Relaxed crystal structures

V4P7 (P-4m2), relaxed in r2SCAN:
{"group": "P-4m2", "cell": {"a": 3.249, "c": 14.18}, "sites": [["V", "2g", 0, 0.5, 0.1275], ["V", "2g", 0, 0.5, 0.6281], ["P", "2g", 0, 0.5, 0.7985], ["P", "2g", 0, 0.5, 0.3102], ["P", "1a", 0, 0, 0], ["P", "1b", 0.5, 0.5, 0], ["P", "1c", 0.5, 0.5, 0.5]]}

V4P7 (P-42m), relaxed in r2SCAN:
{"group": "P-42m", "cell": {"a": 4.552, "c": 7.105}, "sites": [["V", "4n", 0.2437, 0.2437, 0.2566], ["P", "4n", 0.2531, 0.2531, 0.6064], ["P", "1a", 0, 0, 0], ["P", "2e", 0.5, 0, 0]]}

V2P3 (C2/m), relaxed in r2SCAN:
{"group": "C2/m", "cell": {"a": 8.349, "b": 3.181, "c": 10.053, "beta": 97.39}, "sites": [["V", "4i", 0.9437, 0, 0.1189], ["V", "4i", 0.6825, 0, 0.311], ["P", "4i", 0.6518, 0, 0.0615], ["P", "4i", 0.3947, 0, 0.2812], ["P", "4i", 0.8718, 0, 0.5208]]}

V3P5 (Cm), relaxed in r2SCAN:
{"group": "Cm", "cell": {"a": 8.365, "b": 3.17, "c": 8.151, "beta": 97.75}, "sites": [["V", "2a", 0.0937, 0, 0.1461], ["V", "2a", 0.4168, 0, 0.3805], ["V", "2a", 0.9062, 0, 0.8471], ["P", "2a", 0.3662, 0, 0.071], ["P", "2a", 0.6959, 0, 0.3435], ["P", "2a", 0.2923, 0, 0.6391], ["P", "2a", 0.6304, 0, 0.9208], ["P", "2a", 0.0235, 0, 0.5889]]}

V5P9 (Cm), relaxed in r2SCAN:
{"group": "Cm", "cell": {"a": 8.385, "b": 3.145, "c": 15.04, "beta": 107.77}, "sites": [["V", "2a", 0.1194, 0, 0.0824], ["V", "2a", 0.4842, 0, 0.2148], ["V", "2a", 0.0579, 0, 0.4781], ["V", "2a", 0.3006, 0, 0.6507], ["V", "2a", 0.8791, 0, 0.9136], ["P", "2a", 0.3787, 0, 0.0403], ["P", "2a", 0.7567, 0, 0.1944], ["P", "2a", 0.4056, 0, 0.3608], ["P", "2a", 0.1284, 0, 0.333], ["P", "2a", 0.7967, 0, 0.5222], ["P", "2a", 0.5615, 0, 0.6062], ["P", "2a", 0.2283, 0, 0.7953], ["P", "2a", 0.9525, 0, 0.7683], ["P", "2a", 0.6168, 0, 0.9554]]}
